Relaxed structures: Fm-3m CdF2(110) on F-43m CuI(110)

4 cells of CdF2(110) on 3 of CuI(110), with [1-10] along [1-1-2]; the film is strained by −3.6% and −3.6% in the plane and +4.4% along its normal. The learned potential PET-MAD placed the film on the substrate, for up to three pairs of terminations. DFT then relaxed up to 6 Å on each side of the interface, with the rest of the substrate held and the rest of the film rigid, and the same atoms of each slab alone.

The interface (40 Cd, 27 Cu, 80 F and 27 I atoms), relaxed in r2SCAN+rVV10:
174
Lattice="4.2321 5.9851 0 -8.4643 5.9851 0 0 0 51.2" pbc="T T F"
I -6.365 7.417 6.769
I -2.132 7.417 6.769
I 2.1 7.417 6.769
Cu -0.018 0.667 7.96
Cu -4.25 6.653 7.96
Cu -0.018 6.653 7.96
Cu -2.094 2.717 8.951
Cu -6.327 8.703 8.951
Cu -2.094 8.703 8.951
I -4.219 4.346 9.083
I 0.013 4.346 9.083
I -4.219 10.332 9.083
Cu -4.226 5.941 11.084
Cu 0.006 5.941 11.084
Cu -4.226 11.926 11.084
I -6.344 7.434 11.206
I -2.112 7.434 11.206
I 2.12 7.434 11.206
Cu -2.116 2.993 13.28
Cu 2.116 2.993 13.28
I -4.232 4.489 13.28
I 0 4.489 13.28
Cu -2.116 8.978 13.28
I -4.232 10.474 13.28
Cu 0 0 15.396
I -2.116 1.496 15.396
Cu -4.232 5.985 15.396
Cu 0 5.985 15.396
I -6.348 7.481 15.396
I -2.116 7.481 15.396
Cu -2.116 2.993 17.512
Cu 2.116 2.993 17.512
I -4.232 4.489 17.512
I 0 4.489 17.512
Cu -2.116 8.978 17.512
I -4.232 10.474 17.512
I -2.111 7.422 19.589
I -6.347 7.465 19.622
I 2.118 7.463 19.62
Cu -4.244 5.942 19.669
Cu 0.018 5.919 19.701
Cu -4.231 11.952 19.657
Cu -2.059 2.99 21.707
Cu 2.051 2.995 21.707
Cu -2.069 8.892 21.695
I -4.205 10.383 21.721
I -4.236 4.44 21.788
I 0.011 4.527 21.888
Cu -0.014 0.451 23.19
I -2.087 7.315 23.772
I -2.135 1.571 23.886
Cu -4.286 5.934 23.919
I -6.324 7.563 23.857
Cu 0.116 5.929 24.282
F -4.961 4.822 25.544
F 1.165 4.818 25.736
Cd -1 8.675 26.446
Cd 1.171 2.655 26.486
Cd 3.183 5.67 26.501
F -7.337 6.234 26.541
F -0.9 6.311 26.517
F -5.2 9.464 26.539
F -3.129 3.405 26.579
Cd -3.092 5.63 26.567
F -0.875 1.894 26.692
F -3.049 7.836 26.71
F -1.995 9.571 28.33
Cd -2.081 2.675 28.436
F 0.114 3.565 28.398
F -4.322 6.291 28.399
F 2.041 6.33 28.382
Cd -4.201 8.678 28.424
Cd -6.466 5.76 28.536
Cd -0.077 5.752 28.536
F -6.365 7.991 28.5
F -0.043 7.983 28.513
F -2.165 4.949 28.556
F -4.315 10.927 28.588
F -1.113 1.983 30.381
Cd 1.023 2.75 30.448
F -3.218 7.977 30.357
Cd -1.086 8.727 30.439
F -3.179 3.444 30.473
F -5.375 4.985 30.488
F 0.989 5.002 30.491
Cd -3.239 5.704 30.462
Cd 3.12 5.699 30.471
F -7.443 6.481 30.493
F -1.101 6.466 30.491
F -5.303 9.415 30.489
Cd -2.166 2.729 32.437
F -0.031 3.466 32.434
F -2.186 4.989 32.436
Cd -6.399 5.722 32.437
Cd -0.05 5.722 32.437
F -4.263 6.458 32.434
F 2.085 6.458 32.434
F -6.418 7.982 32.436
F -0.07 7.982 32.436
Cd -4.283 8.715 32.437
F -2.147 9.451 32.434
F -4.302 10.975 32.436
F -1.128 1.997 34.421
Cd 1.008 2.729 34.422
F -3.205 3.466 34.42
F -5.36 4.989 34.421
F 0.988 4.989 34.421
Cd -3.225 5.722 34.422
Cd 3.124 5.722 34.422
F -7.437 6.458 34.42
F -1.089 6.458 34.42
F -3.244 7.982 34.421
Cd -1.108 8.715 34.422
F -5.321 9.451 34.42
Cd -2.166 2.729 36.408
F -0.031 3.466 36.405
F -2.186 4.989 36.407
Cd -6.399 5.722 36.408
Cd -0.05 5.722 36.408
F -4.263 6.458 36.405
F 2.085 6.458 36.405
F -6.418 7.982 36.407
F -0.07 7.982 36.407
Cd -4.283 8.715 36.408
F -2.147 9.451 36.405
F -4.302 10.975 36.407
F -1.128 1.997 38.392
Cd 1.008 2.729 38.393
F -3.205 3.466 38.391
F -5.36 4.989 38.392
F 0.988 4.989 38.392
Cd -3.225 5.722 38.393
Cd 3.124 5.722 38.393
F -7.437 6.458 38.391
F -1.089 6.458 38.391
F -3.244 7.982 38.392
Cd -1.108 8.715 38.393
F -5.321 9.451 38.391
Cd -2.165 2.732 40.347
Cd -6.397 5.724 40.347
Cd -0.048 5.724 40.347
Cd -4.281 8.717 40.347
F -0.025 3.465 40.373
F -2.187 4.994 40.373
F -4.257 6.457 40.373
F 2.091 6.457 40.373
F -6.419 7.986 40.373
F -0.071 7.986 40.373
F -2.141 9.45 40.373
F -4.303 10.979 40.373
F -1.116 1.988 42.311
F -3.211 3.468 42.313
F -5.348 4.981 42.311
F 1 4.981 42.311
F -7.444 6.461 42.313
F -1.095 6.461 42.313
F -3.232 7.973 42.311
F -5.327 9.453 42.313
Cd 1.011 2.728 42.433
Cd -3.221 5.721 42.433
Cd 3.127 5.721 42.433
Cd -1.105 8.713 42.433
Cd -2.159 2.732 44.195
Cd -6.391 5.725 44.195
Cd -0.043 5.725 44.195
Cd -4.275 8.718 44.195
F -0.059 3.492 44.374
F -2.14 4.965 44.379
F -4.292 6.484 44.374
F 2.057 6.484 44.374
F -6.373 7.958 44.379
F -0.024 7.958 44.379
F -2.175 9.477 44.374
F -4.257 10.95 44.379

The strained slab of Fm-3m CdF2(110) alone (40 Cd and 80 F atoms), relaxed in r2SCAN+rVV10:
120
Lattice="4.2321 5.9851 0 -8.4643 5.9851 0 0 0 32" pbc="T T F"
F -1.073 1.944 7.046
F -3.224 3.464 7.047
F -5.306 4.936 7.046
F 1.043 4.937 7.046
F -7.456 6.457 7.047
F -1.108 6.457 7.048
F -3.19 7.929 7.046
F -5.34 9.45 7.047
Cd 1.025 2.705 7.226
Cd -3.207 5.697 7.226
Cd 3.141 5.697 7.227
Cd -1.091 8.69 7.226
Cd -2.15 2.704 8.995
Cd -6.382 5.697 8.995
Cd -0.034 5.697 8.995
Cd -4.266 8.689 8.995
F -0.022 3.444 9.097
F -2.162 4.957 9.099
F -4.254 6.437 9.098
F 2.093 6.437 9.098
F -0.046 7.95 9.099
F -6.395 7.95 9.098
F -2.138 9.429 9.098
F -4.278 10.942 9.099
F -1.12 1.974 11.035
F -3.186 3.435 11.036
F -5.352 4.967 11.036
F 0.996 4.967 11.036
F -7.419 6.428 11.036
F -1.07 6.428 11.036
F -3.236 7.96 11.036
F -5.302 9.421 11.036
Cd 1.021 2.705 11.072
Cd -3.211 5.697 11.072
Cd 3.137 5.697 11.072
Cd -1.095 8.69 11.072
Cd -2.155 2.704 13.023
F -0.019 3.44 13.021
F -2.174 4.964 13.023
Cd -6.387 5.697 13.023
Cd -0.039 5.697 13.023
F -4.251 6.433 13.021
F 2.097 6.433 13.021
F -6.407 7.957 13.023
F -0.058 7.957 13.023
Cd -4.271 8.689 13.023
F -2.135 9.425 13.021
F -4.29 10.949 13.023
F -1.116 1.972 15.008
Cd 1.019 2.704 15.009
F -3.193 3.44 15.007
F -5.348 4.964 15.008
F 1 4.964 15.008
Cd -3.213 5.697 15.009
Cd 3.135 5.697 15.009
F -7.425 6.433 15.007
F -1.077 6.433 15.007
F -3.232 7.957 15.008
Cd -1.097 8.689 15.009
F -5.309 9.425 15.007
Cd -2.155 2.704 16.995
F -0.019 3.44 16.992
F -2.174 4.964 16.994
Cd -6.387 5.697 16.995
Cd -0.039 5.697 16.995
F -4.251 6.433 16.992
F 2.097 6.433 16.992
F -6.407 7.957 16.994
F -0.058 7.957 16.994
Cd -4.271 8.689 16.995
F -2.135 9.425 16.992
F -4.29 10.949 16.994
F -1.116 1.972 18.979
Cd 1.019 2.704 18.98
F -3.193 3.44 18.978
F -5.348 4.964 18.979
F 1 4.964 18.979
Cd -3.213 5.697 18.98
Cd 3.135 5.697 18.98
F -7.425 6.433 18.978
F -1.077 6.433 18.978
F -3.232 7.957 18.979
Cd -1.097 8.689 18.98
F -5.309 9.425 18.978
Cd -2.153 2.707 20.933
Cd -6.385 5.699 20.933
Cd -0.037 5.699 20.933
Cd -4.269 8.692 20.933
F -0.013 3.439 20.959
F -2.175 4.968 20.96
F -4.245 6.432 20.959
F 2.103 6.432 20.959
F -6.407 7.961 20.96
F -0.059 7.961 20.96
F -2.129 9.425 20.959
F -4.291 10.954 20.96
F -1.104 1.963 22.898
F -3.2 3.443 22.899
F -5.336 4.955 22.898
F 1.012 4.955 22.898
F -7.432 6.436 22.899
F -1.084 6.436 22.899
F -3.22 7.948 22.898
F -5.316 9.428 22.899
Cd 1.023 2.703 23.02
Cd -3.209 5.696 23.02
Cd 3.139 5.696 23.02
Cd -1.093 8.688 23.02
Cd -2.147 2.707 24.781
Cd -6.379 5.7 24.781
Cd -0.031 5.7 24.781
Cd -4.263 8.692 24.781
F -0.048 3.467 24.96
F -2.129 4.94 24.965
F -4.28 6.459 24.96
F 2.068 6.459 24.96
F -6.361 7.933 24.965
F -0.013 7.933 24.965
F -2.164 9.452 24.96
F -4.245 10.925 24.965
